Relaxed structures from a DFT study of an O vacancy near the interface of amorphous HfO2 on amorphous InGaZn4O7

They can include metastable forms and reference structures, such as a clean host or a free molecule. Learned potentials proposed many of the starting structures, and made any amorphous part.

A reaction's end (Ga11H2Hf40In11O156Zn44), relaxed in r2SCAN:
264
Lattice="11 0 0 0 11 0 0 0 26.5684" pbc="T T T"
O 4.345 8.618 0.116
O 10.993 7.025 0.441
O 3.036 6.39 0.617
O 9.739 9.433 0.794
O 6.732 8.952 0.949
In 1.459 2.451 0.961
Zn 7.379 7.112 1.079
Zn 0.111 10.762 1.134
O 1.917 9.958 1.17
O 6.207 5.568 1.277
Zn 5.899 1.826 1.532
O 1.243 4.432 1.516
Zn 2.894 8.315 1.471
In 8.009 10.465 1.586
O 5.21 10.995 1.556
Zn 4.454 5.946 1.998
Zn 3.335 0.016 2.144
O 10.84 1.513 2.084
Zn 10.186 7.837 2.123
O 7.803 1.424 2.244
O 2.632 1.79 2.542
O 5.357 3.316 2.585
O 8.9 4.111 2.649
Zn 5.564 9.08 2.62
Zn 6.929 4.387 2.69
O 8.44 7.233 2.729
Ga 9.272 2.346 2.81
O 4.226 7.758 2.853
Zn 1.446 5.162 3.262
O 3.428 5.394 3.599
O 0.104 6.533 3.584
O 7.069 9.952 3.579
Zn 0.964 1.825 3.79
In 3.726 3.204 3.801
O 10.272 9.192 3.836
O 4.002 10.505 3.971
In 9.044 5.709 4.108
Zn 5.788 0.228 4.385
O 1.695 3.518 4.449
O 9.93 1.871 4.536
O 2.181 8.349 4.504
Zn 8.251 8.735 4.511
O 7.098 4.873 4.606
Ga 3.582 6.998 4.633
Ga 0.392 7.97 4.729
Zn 10.149 10.931 4.718
O 5.046 2.028 5.017
O 1.265 0.268 5.104
Ga 2.742 10.004 5.162
Zn 6.389 3.346 5.468
O 8.294 7.191 5.642
O 5.07 7.375 5.652
O 10.072 4.964 5.842
Zn 1.06 4.68 5.943
Zn 9.563 3.077 6.125
Zn 6.533 6.13 6.083
O 8.89 10.331 6.073
O 2.413 6.1 6.213
O 6.01 10.825 6.376
O 0.107 7.932 6.543
Ga 1.177 1.336 6.659
O 7.774 2.397 6.721
Zn 5.379 8.96 6.704
Zn 4.684 1.301 6.771
Ga 7.704 0.479 6.905
O 0.457 2.988 6.94
O 5.35 4.479 6.851
O 3.289 9.444 6.869
In 9.481 6.558 7.31
O 2.856 1.095 7.387
Zn 10.219 9.552 7.356
Zn 3.715 5.275 7.463
Zn 2.002 7.665 7.522
O 0.064 0.307 7.717
O 7.646 5.506 7.921
O 6.361 8.318 8.311
In 6.606 3.622 8.385
O 5.221 2.006 8.517
Ga 2.676 10.438 8.451
O 7.729 0.255 8.728
Zn 0.635 3.867 8.73
O 10.687 5.557 8.748
O 9.416 8.377 8.743
O 3.472 6.884 8.818
O 1.46 9.078 8.837
O 2.599 4.134 8.855
Zn 3.314 2.351 9.199
Zn 4.637 8.337 9.37
Zn 5.788 0.492 9.55
Ga 0.243 0.914 9.457
In 6.728 6.427 9.55
O 4.217 10.234 9.571
O 2.052 0.756 9.823
In 7.719 9.319 9.77
O 10.724 2.589 9.889
O 5.321 4.895 10.018
In 10.929 8.906 10.282
Zn 8.273 1.374 10.388
O 7.36 3.123 10.418
In 3.26 5.485 10.414
O 10.127 10.855 10.413
Ga 10.267 5.886 10.478
O 6.06 7.988 10.814
O 8.408 6.114 10.877
O 4.005 2.142 11.07
O 0.523 7.09 11.113
O 6.925 10.978 11.079
Zn 5.548 3.361 11.325
In 3.362 0.013 11.479
O 8.915 8.853 11.527
Zn 8.387 4.269 11.643
Zn 10.793 2.63 11.842
O 10.386 4.549 11.781
O 1.621 9.813 11.943
O 2.233 4.606 12.106
O 3.696 6.87 12.117
Zn 2.068 7.954 12.133
Zn 9.343 10.631 12.219
O 9.086 1.621 12.272
Zn 2.714 2.693 12.466
Zn 8.223 7.35 12.512
Ga 5.162 7.959 12.455
O 4.668 9.729 12.584
Zn 6.334 10.779 12.891
Zn 0.57 5.522 13.049
O 5.127 4.029 13.147
O 0.977 1.828 13.191
O 3.696 0.972 13.46
Zn 3.512 5.22 13.523
O 6.447 7.061 13.459
O 8.162 4.139 13.607
Zn 1.032 10.839 13.551
O 6.519 1.616 13.73
Ga 8.232 2.295 13.795
O 9.512 6.68 13.843
O 1.327 7.256 13.791
O 10.17 10.071 13.909
Zn 6.431 5.079 14.056
Zn 10.637 8.194 14.239
O 7.017 9.657 14.338
O 2.981 3.264 14.482
Hf 4.821 2.265 14.64
Zn 4.033 10.34 14.619
O 10.987 4.361 14.708
O 4.386 8.364 14.855
O 9.207 1.535 15.143
Hf 1.141 2.799 15.101
O 2.062 10.022 15.053
Hf 9.259 5.297 15.308
O 3.104 5.909 15.335
Hf 8.629 10.414 15.33
Hf 2.489 7.842 15.432
Hf 6.412 7.874 15.526
O 7.251 5.939 15.658
O 4.748 0.75 16.023
O 5.268 3.821 15.955
O 8.427 8.36 15.97
O 0.508 8.175 16.111
O 0.672 1.278 16.259
O 8.252 3.811 16.293
O 7.504 0.508 16.622
O 10.001 10.149 16.759
O 2.013 3.421 16.89
Hf 3.56 4.722 16.913
Hf 1.116 10.346 16.925
O 5.297 6.51 17.028
O 9.819 6.055 17.106
O 5.838 9.078 17.05
Hf 8.808 2.096 17.197
Hf 9.917 8.06 17.349
O 2.731 8.678 17.313
Hf 6.67 4.705 17.429
Hf 5.778 0.045 17.643
O 10.359 3.526 18.032
O 2.015 0.502 18.259
O 2.957 6.077 18.267
Hf 4.376 7.854 18.258
Hf 1.01 2.207 18.402
O 7.312 2.809 18.367
O 10.105 1.092 18.461
O 4.921 4.224 18.456
O 8.503 8.579 18.74
O 0.125 9.357 18.685
O 7.762 5.758 18.829
O 4.599 9.845 18.927
O 7.354 0.193 19.085
O 5.007 1.465 19.169
Hf 9.664 5.044 19.191
O 2.304 3.612 19.394
O 0.395 6.767 19.373
Hf 9.184 10.507 19.392
O 5.726 7.417 19.803
Hf 4.227 3.198 20.046
Hf 1.92 5.535 20.024
Hf 1.244 8.618 20.151
O 2.993 7.573 20.31
Hf 7.755 7.611 20.312
H 0.123 0.272 20.445
Hf 7.234 1.946 20.384
O 8.738 3.538 20.384
O 0.733 1.782 20.519
Hf 4.279 10.945 20.491
O 0.04 4.523 20.715
O 2.289 10.299 20.711
H 10.899 10.551 20.686
O 8.989 0.958 20.902
O 9.153 6.373 20.984
O 5.927 3.424 21.093
O 8.876 9.314 21.081
O 3.636 5.032 21.173
O 3.445 1.659 21.334
O 6.076 0.487 21.403
Hf 10.13 2.587 21.47
Hf 4.762 7.396 21.606
O 0.295 8.575 21.905
O 4.597 9.436 21.866
Hf 1.811 0.74 22.109
O 6.777 8.207 22.117
O 1.4 6.092 22.175
Hf 10.309 5.682 22.488
O 5.936 5.972 22.512
O 7.723 2.467 22.653
Hf 9.757 9.931 22.847
O 10.883 0.98 22.888
Hf 6.231 10.169 22.901
O 1.72 3.288 22.978
Hf 6.539 4.084 22.977
O 10.256 3.776 23.134
Hf 2.942 4.747 23.098
O 3.566 7.232 23.277
O 2.111 9.895 23.274
Hf 1.575 7.887 23.431
O 8.101 10.868 23.445
O 8.319 5.468 23.484
O 4.603 3.581 23.668
O 8.845 8.356 23.764
Hf 7.148 7.133 24.031
O 2.284 1.156 24.064
O 10.935 6.777 24.226
O 5.617 0.625 24.262
Hf 0.531 2.444 24.549
O 5.924 8.848 24.545
Hf 7.73 1.503 24.646
O 10.899 9.61 24.605
O 2.465 5.67 24.821
Zn 9.116 4.147 24.902
Hf 4.018 2.03 24.99
O 9.541 2.022 25.038
O 7.195 3.549 24.965
O 5.635 6.094 25.142
O 2.131 8.327 25.321
Hf 1.928 10.415 25.278
Hf 3.938 7.147 25.435
Hf 9.919 8.081 25.585
O 2.359 3.051 25.739
O 10.938 4.142 25.652
O 3.71 0.165 25.909
O 8.206 7.065 25.852
O 0.756 0.91 26.12
O 7.329 0.297 26.248
Hf 5.542 10.183 26.18
Zn 5.961 4.445 26.264
O 5.17 2.652 26.439
Hf 1.186 5.539 26.438

A reaction's end (Ga11H2Hf40In11O156Zn44), relaxed in r2SCAN:
264
Lattice="11 0 0 0 11 0 0 0 26.5684" pbc="T T T"
O 4.379 8.548 0.126
O 10.953 7.074 0.525
O 2.982 6.378 0.613
In 1.425 2.517 0.889
O 9.705 9.452 0.864
O 6.72 8.944 0.989
Zn 7.337 7.093 1.114
O 1.893 9.948 1.14
Zn 0.094 10.781 1.106
O 6.165 5.539 1.262
Zn 2.869 8.309 1.444
Zn 5.866 1.802 1.526
O 1.238 4.477 1.47
O 5.172 10.978 1.536
In 7.984 10.462 1.63
O 10.814 1.545 2.034
Zn 4.416 5.935 1.991
Zn 3.293 0.024 2.108
Zn 10.147 7.867 2.18
O 7.767 1.428 2.253
O 2.594 1.809 2.473
O 5.324 3.298 2.566
O 8.866 4.114 2.642
Zn 5.519 9.085 2.638
Zn 6.893 4.374 2.689
Ga 9.249 2.351 2.787
O 8.397 7.234 2.762
O 4.189 7.749 2.846
Zn 1.421 5.165 3.228
O 3.405 5.384 3.597
O 0.076 6.517 3.614
O 7.029 9.952 3.604
Zn 0.939 1.82 3.738
In 3.688 3.192 3.773
O 10.245 9.177 3.873
O 3.967 10.514 3.946
In 9.014 5.699 4.115
Zn 5.749 0.238 4.388
O 1.659 3.512 4.417
O 9.91 1.865 4.511
O 2.158 8.345 4.507
Zn 8.213 8.728 4.531
O 7.064 4.871 4.6
Ga 3.556 6.991 4.628
Zn 10.129 10.931 4.72
Ga 0.376 7.954 4.751
O 5.008 2.036 5.013
O 1.249 0.277 5.08
Ga 2.72 10.005 5.149
Zn 6.356 3.347 5.47
O 5.047 7.377 5.642
O 8.267 7.183 5.659
O 10.045 4.953 5.843
Zn 1.036 4.675 5.916
Zn 9.545 3.063 6.111
Zn 6.508 6.131 6.083
O 8.867 10.334 6.077
O 2.391 6.093 6.208
O 5.982 10.829 6.377
Ga 1.165 1.333 6.64
O 0.092 7.926 6.563
O 7.753 2.394 6.711
Zn 5.354 8.959 6.701
Zn 4.664 1.308 6.773
Ga 7.677 0.479 6.904
O 0.443 2.982 6.924
O 5.339 4.487 6.858
O 3.265 9.448 6.861
In 9.465 6.549 7.312
O 2.838 1.096 7.382
Zn 10.194 9.551 7.355
Zn 3.692 5.27 7.457
Zn 1.988 7.665 7.526
O 0.066 0.295 7.708
O 7.641 5.495 7.932
O 6.346 8.315 8.301
In 6.598 3.62 8.386
O 5.21 2.008 8.518
Ga 2.664 10.441 8.452
O 7.712 0.256 8.727
Zn 0.629 3.864 8.713
O 10.688 5.558 8.74
O 9.398 8.375 8.743
O 3.463 6.885 8.813
O 2.591 4.133 8.855
O 1.46 9.074 8.854
Zn 3.305 2.351 9.199
Ga 0.242 0.912 9.447
Zn 4.628 8.339 9.364
In 6.723 6.427 9.55
Zn 5.781 0.498 9.556
O 4.212 10.237 9.568
O 2.05 0.765 9.824
In 7.701 9.321 9.767
O 10.709 2.586 9.869
O 5.317 4.895 10.023
In 10.911 8.904 10.277
Zn 8.272 1.373 10.389
O 7.358 3.122 10.42
In 3.261 5.49 10.412
O 10.123 10.861 10.408
Ga 10.262 5.881 10.468
O 6.057 7.993 10.805
O 8.405 6.112 10.878
O 4.011 2.141 11.073
O 0.508 7.09 11.118
O 6.924 10.986 11.087
Zn 5.552 3.367 11.33
In 3.374 0.016 11.486
O 8.911 8.857 11.515
Zn 8.386 4.265 11.646
Zn 10.781 2.627 11.82
O 10.385 4.546 11.771
O 1.639 9.822 11.943
O 2.229 4.629 12.097
O 3.706 6.876 12.124
Zn 2.077 7.961 12.103
Zn 9.337 10.631 12.216
O 9.084 1.62 12.282
Zn 2.708 2.708 12.429
Zn 8.248 7.353 12.507
Ga 5.171 7.968 12.451
O 4.691 9.739 12.586
Zn 6.348 10.793 12.911
Zn 0.561 5.551 13.025
O 0.975 1.825 13.163
O 5.144 4.041 13.154
O 3.713 0.969 13.481
Zn 3.506 5.22 13.542
O 6.466 7.072 13.451
Zn 1.037 10.834 13.547
O 8.178 4.139 13.614
O 6.528 1.626 13.763
Ga 8.246 2.294 13.816
O 1.342 7.281 13.773
O 9.524 6.684 13.851
O 10.187 10.057 13.888
Zn 6.452 5.096 14.034
Zn 10.655 8.189 14.278
O 7.073 9.649 14.334
O 2.979 3.276 14.404
Hf 4.819 2.293 14.645
Zn 4.04 10.358 14.635
O 10.992 4.378 14.69
O 4.418 8.389 14.86
Hf 1.154 2.822 15.036
O 2.049 10.053 15.072
O 9.247 1.528 15.151
Hf 9.268 5.304 15.323
Hf 8.688 10.389 15.343
O 3.104 5.934 15.365
Hf 2.5 7.867 15.401
Hf 6.459 7.888 15.503
O 7.261 5.935 15.655
O 4.775 0.777 16.04
O 5.221 3.849 15.981
O 8.467 8.354 16
O 0.554 8.087 16.145
O 0.725 1.346 16.277
O 8.27 3.793 16.288
O 7.565 0.473 16.638
O 10.122 10.109 16.708
O 2.032 3.522 16.82
Hf 3.576 4.838 17.008
O 5.287 6.512 17.009
O 5.872 9.088 17.037
Hf 1.191 10.362 16.993
O 9.812 6.047 17.134
Hf 8.854 2.076 17.2
O 2.772 8.753 17.274
Hf 6.671 4.666 17.409
Hf 9.975 8.052 17.395
Hf 5.816 0.072 17.649
O 10.352 3.518 18.043
Hf 4.426 7.926 18.186
O 2.06 0.592 18.276
Hf 1.072 2.32 18.256
O 7.301 2.756 18.32
O 3.005 6.192 18.397
O 10.156 1.034 18.464
O 4.933 4.23 18.497
O 7.714 5.75 18.805
O 8.512 8.564 18.751
O 0.123 9.383 18.771
O 4.64 9.875 18.923
O 7.379 0.153 19.093
O 5.064 1.471 19.202
Hf 9.629 5.06 19.207
O 2.284 3.675 19.354
O 0.326 6.776 19.408
Hf 9.2 10.47 19.471
O 5.622 7.427 19.814
H 10.995 1.175 20.004
Hf 4.2 3.193 20.07
Hf 1.861 5.582 20.118
Hf 7.221 1.912 20.336
O 8.689 3.527 20.325
Hf 7.682 7.599 20.292
Hf 1.059 8.674 20.393
O 0.591 1.811 20.457
Hf 4.279 10.944 20.509
O 2.307 10.266 20.643
O 2.75 7.534 20.654
O 10.952 4.561 20.771
O 9.02 0.955 20.879
O 9.024 6.332 20.974
O 5.919 3.356 21.117
O 8.801 9.269 21.116
O 3.34 1.625 21.25
O 3.599 4.951 21.239
H 0.024 10.32 21.178
O 6.092 0.48 21.422
Hf 9.96 2.701 21.62
Hf 4.705 7.37 21.65
O 4.583 9.439 21.897
Hf 1.675 0.653 22.04
O 0.052 8.041 22.079
O 6.736 8.158 22.125
O 1.402 5.886 22.315
O 5.923 5.92 22.5
Hf 10.241 5.861 22.529
O 7.897 2.522 22.606
Hf 9.857 9.855 22.838
O 10.828 1.048 22.928
O 1.676 3.099 22.881
Hf 6.292 10.122 22.879
Hf 6.542 4.056 22.971
Hf 2.88 4.561 23.135
O 1.76 9.738 23.139
O 10.29 3.899 23.218
O 3.631 7.244 23.365
O 8.169 10.805 23.442
O 8.303 5.447 23.51
Hf 1.612 7.693 23.479
O 4.615 3.475 23.639
O 8.9 8.218 23.738
O 2.317 0.978 23.963
Hf 7.147 7.103 24.039
O 5.678 0.59 24.24
O 10.981 6.692 24.449
Hf 0.533 2.391 24.533
O 5.979 8.835 24.552
Hf 7.765 1.424 24.662
O 10.778 9.668 24.745
O 2.458 5.636 24.804
Hf 4.045 1.906 24.943
O 7.19 3.474 24.942
Zn 9.134 4.097 24.918
O 9.548 2.007 25.072
O 5.643 6.021 25.137
Hf 1.861 10.358 25.222
O 2.144 8.304 25.323
Hf 3.962 7.074 25.466
O 2.388 2.958 25.604
Hf 9.87 8.085 25.649
O 10.973 4.057 25.728
O 3.704 0.037 25.829
O 8.153 7.077 25.887
O 0.788 0.898 26.1
Hf 5.551 10.125 26.183
O 7.344 0.261 26.259
Zn 5.954 4.371 26.259
O 5.145 2.581 26.412
Hf 1.109 5.613 26.388

A reaction's end (Ga11H2Hf40In11O156Zn44), relaxed in r2SCAN:
264
Lattice="11 0 0 0 11 0 0 0 26.5684" pbc="T T T"
O 4.392 8.635 0.06
O 3.037 6.478 0.587
O 0.084 7.15 0.59
In 1.549 2.533 0.952
O 6.755 8.96 0.963
O 9.724 9.484 0.959
Zn 7.392 7.113 1.08
O 1.94 9.976 1.1
Zn 0.057 10.866 1.116
O 6.181 5.586 1.205
Zn 5.908 1.871 1.5
O 1.332 4.507 1.467
Zn 2.959 8.342 1.476
O 5.31 0.005 1.589
In 7.976 10.501 1.667
Zn 4.443 5.936 1.989
Zn 3.416 0.06 2.117
O 10.865 1.602 2.076
Zn 10.166 7.904 2.248
O 7.792 1.471 2.281
O 2.661 1.8 2.535
O 5.299 3.374 2.503
O 8.876 4.141 2.654
Zn 6.902 4.411 2.665
O 8.421 7.214 2.732
Zn 5.612 9.052 2.661
Ga 9.278 2.384 2.82
O 4.248 7.762 2.85
Zn 1.433 5.188 3.246
O 3.421 5.417 3.596
O 0.09 6.528 3.643
O 7.075 9.954 3.633
Zn 0.971 1.837 3.779
In 3.729 3.233 3.808
O 10.264 9.186 3.934
O 3.997 10.509 3.957
In 9.008 5.724 4.13
Zn 5.776 0.246 4.387
O 1.681 3.542 4.42
O 9.926 1.881 4.543
O 2.181 8.357 4.502
O 7.045 4.893 4.588
Ga 3.572 7.002 4.652
Zn 8.249 8.806 4.662
Ga 0.405 7.955 4.788
Zn 10.158 10.951 4.764
O 5.05 2.052 5.006
O 1.272 0.29 5.102
Ga 2.741 10.016 5.16
Zn 6.397 3.361 5.492
O 8.265 7.193 5.678
O 5.06 7.397 5.657
Zn 1.034 4.698 5.925
O 10.038 4.968 5.857
Zn 9.557 3.077 6.142
Zn 6.503 6.136 6.099
O 8.877 10.335 6.109
O 2.402 6.107 6.218
O 5.991 10.841 6.378
O 0.103 7.923 6.592
Ga 1.177 1.355 6.661
O 7.764 2.404 6.737
Zn 5.351 8.977 6.726
Zn 4.675 1.325 6.771
Ga 7.679 0.487 6.933
O 0.464 3.01 6.932
O 5.33 4.485 6.868
O 3.274 9.465 6.876
In 9.455 6.561 7.337
O 2.849 1.112 7.4
Zn 10.23 9.555 7.401
Zn 3.684 5.269 7.484
Zn 1.983 7.665 7.561
O 0.042 0.334 7.705
O 7.619 5.508 7.942
O 6.336 8.332 8.326
In 6.586 3.624 8.409
O 5.201 2.009 8.527
Ga 2.655 10.458 8.464
Zn 0.628 3.883 8.731
O 10.683 5.572 8.746
O 7.687 0.257 8.75
O 3.451 6.895 8.835
O 9.398 8.39 8.773
O 1.421 9.113 8.834
O 2.59 4.145 8.885
Zn 3.296 2.355 9.216
Zn 4.612 8.355 9.393
Ga 0.21 0.933 9.452
Zn 5.741 0.511 9.602
In 6.694 6.444 9.56
O 4.174 10.242 9.605
O 2.017 0.775 9.834
O 10.662 2.607 9.846
In 7.696 9.333 9.795
O 5.308 4.898 10.058
In 10.922 8.951 10.323
Zn 8.25 1.339 10.424
O 7.327 3.096 10.426
In 3.254 5.508 10.448
O 10.089 10.896 10.43
Ga 10.253 5.917 10.471
O 6.02 7.999 10.829
O 8.39 6.131 10.863
O 3.998 2.111 11.083
O 0.507 7.111 11.098
O 6.881 10.972 11.108
Zn 5.52 3.345 11.352
O 8.919 8.889 11.54
In 3.301 10.996 11.523
Zn 8.372 4.265 11.595
O 10.362 4.554 11.745
Zn 10.72 2.624 11.797
O 1.551 9.805 11.962
O 2.221 4.609 12.101
O 3.66 6.878 12.151
Zn 2.019 7.951 12.166
O 9.043 1.589 12.31
Zn 9.379 10.628 12.297
Zn 2.656 2.683 12.41
Zn 8.221 7.381 12.486
Ga 5.122 7.968 12.486
O 4.665 9.747 12.623
Zn 6.347 10.778 12.947
Zn 0.555 5.444 13.044
O 0.94 1.818 13.06
O 5.072 4.011 13.183
O 6.471 7.09 13.417
O 3.628 0.944 13.5
O 8.115 4.105 13.539
Zn 3.428 5.145 13.625
Zn 1.003 10.869 13.672
O 6.461 1.616 13.787
Ga 8.189 2.262 13.834
O 9.456 6.678 13.836
O 1.295 7.154 13.793
Zn 6.413 5.128 13.89
O 10.154 10.002 14.002
Zn 10.632 8.121 14.299
O 2.875 3.229 14.416
O 7.093 9.636 14.369
Zn 4.014 10.284 14.621
Hf 4.729 2.256 14.665
O 10.906 4.277 14.651
O 4.418 8.255 14.814
O 2.088 9.814 14.941
Hf 1.073 2.69 15.035
O 9.229 1.521 15.165
Hf 9.193 5.241 15.224
Hf 2.49 7.771 15.386
O 3.01 5.806 15.467
Hf 6.451 7.86 15.512
Hf 8.68 10.287 15.469
O 7.167 5.894 15.553
O 0.807 0.902 15.784
O 4.713 0.724 16.042
O 5.023 3.791 16.05
O 8.411 8.323 16.145
O 8.107 3.767 16.182
O 0.495 8.088 16.151
O 7.502 0.476 16.614
O 1.882 3.294 16.87
Hf 1.169 10.233 16.912
O 9.628 5.989 17.015
O 5.324 6.565 17.002
O 5.821 9.123 17.026
O 10.003 10.04 17.035
Hf 8.731 2.111 17.141
Hf 3.354 4.7 17.132
O 2.793 8.768 17.177
Hf 6.543 4.704 17.28
Hf 10.06 7.899 17.56
Hf 5.779 0.086 17.659
O 10.297 3.527 17.908
Hf 4.395 7.965 18.117
O 1.824 0.618 18.208
O 7.207 2.784 18.285
O 10.078 1.168 18.369
O 2.936 6.266 18.397
Hf 0.914 2.341 18.525
O 4.882 4.325 18.487
O 7.609 5.74 18.746
O 0.408 9.131 18.748
O 4.565 9.912 18.949
O 0.107 6.473 19.01
O 7.388 0.116 19.092
Hf 9.56 5.02 19.083
O 8.648 8.51 19.073
O 5.061 1.509 19.218
O 2.308 3.832 19.308
Hf 9.304 10.549 19.371
H 0.577 10.974 19.549
O 5.512 7.418 19.773
Hf 4.256 3.345 20.091
Hf 1.704 5.702 20.087
H 0.222 0.167 20.181
Hf 7.533 7.331 20.219
Hf 7.203 1.94 20.273
O 8.689 3.48 20.273
O 0.685 2.057 20.61
Hf 4.328 10.996 20.553
O 10.919 4.586 20.708
O 2.583 7.585 20.747
Hf 0.97 8.972 20.671
O 8.966 0.98 20.83
O 8.919 6.157 20.924
O 2.358 10.514 20.867
O 5.992 3.487 21.07
O 10.057 9.705 21.149
O 3.683 5.09 21.237
O 3.514 1.812 21.288
O 6.093 0.543 21.46
Hf 4.538 7.289 21.543
Hf 9.957 2.635 21.553
O 0.137 7.437 21.746
O 4.689 9.34 21.849
O 7.246 8.443 21.977
Hf 1.812 1.073 22.075
O 6.135 6.163 22.294
O 1.462 5.624 22.39
Hf 10.248 5.74 22.389
O 7.862 2.586 22.637
O 1.105 9.457 22.784
Hf 6.388 10.124 22.831
Hf 6.637 4.188 22.925
O 10.904 1.092 22.994
O 1.907 2.974 23.093
Hf 10.041 10.084 23.144
O 10.368 3.794 23.199
Hf 3.012 4.593 23.177
O 3.637 7.064 23.314
Hf 1.576 7.53 23.355
O 8.208 10.934 23.45
O 8.396 5.525 23.483
O 4.771 3.546 23.637
O 9.084 8.395 23.844
O 2.526 0.609 23.947
Hf 7.309 7.243 23.977
O 5.686 0.565 24.279
O 0.082 6.742 24.516
O 6.057 8.858 24.49
Hf 0.482 2.454 24.637
Hf 7.718 1.526 24.679
Hf 4.093 1.919 24.918
O 7.285 3.615 24.923
Zn 9.18 4.194 24.902
O 2.56 5.593 24.875
O 5.741 6.102 24.991
O 10.929 9.814 25.041
O 9.53 2.022 25.129
O 2.329 8.416 25.055
Hf 4.03 7.122 25.41
Hf 1.99 10.365 25.502
O 2.434 2.906 25.622
O 10.982 4.134 25.735
Hf 9.972 8.141 25.741
O 8.244 7.118 25.861
O 3.787 0.218 26.067
O 0.831 0.991 26.172
Zn 6.016 4.456 26.186
Hf 5.615 10.193 26.179
O 7.394 0.303 26.27
O 5.286 2.611 26.321
Hf 1.172 5.657 26.41
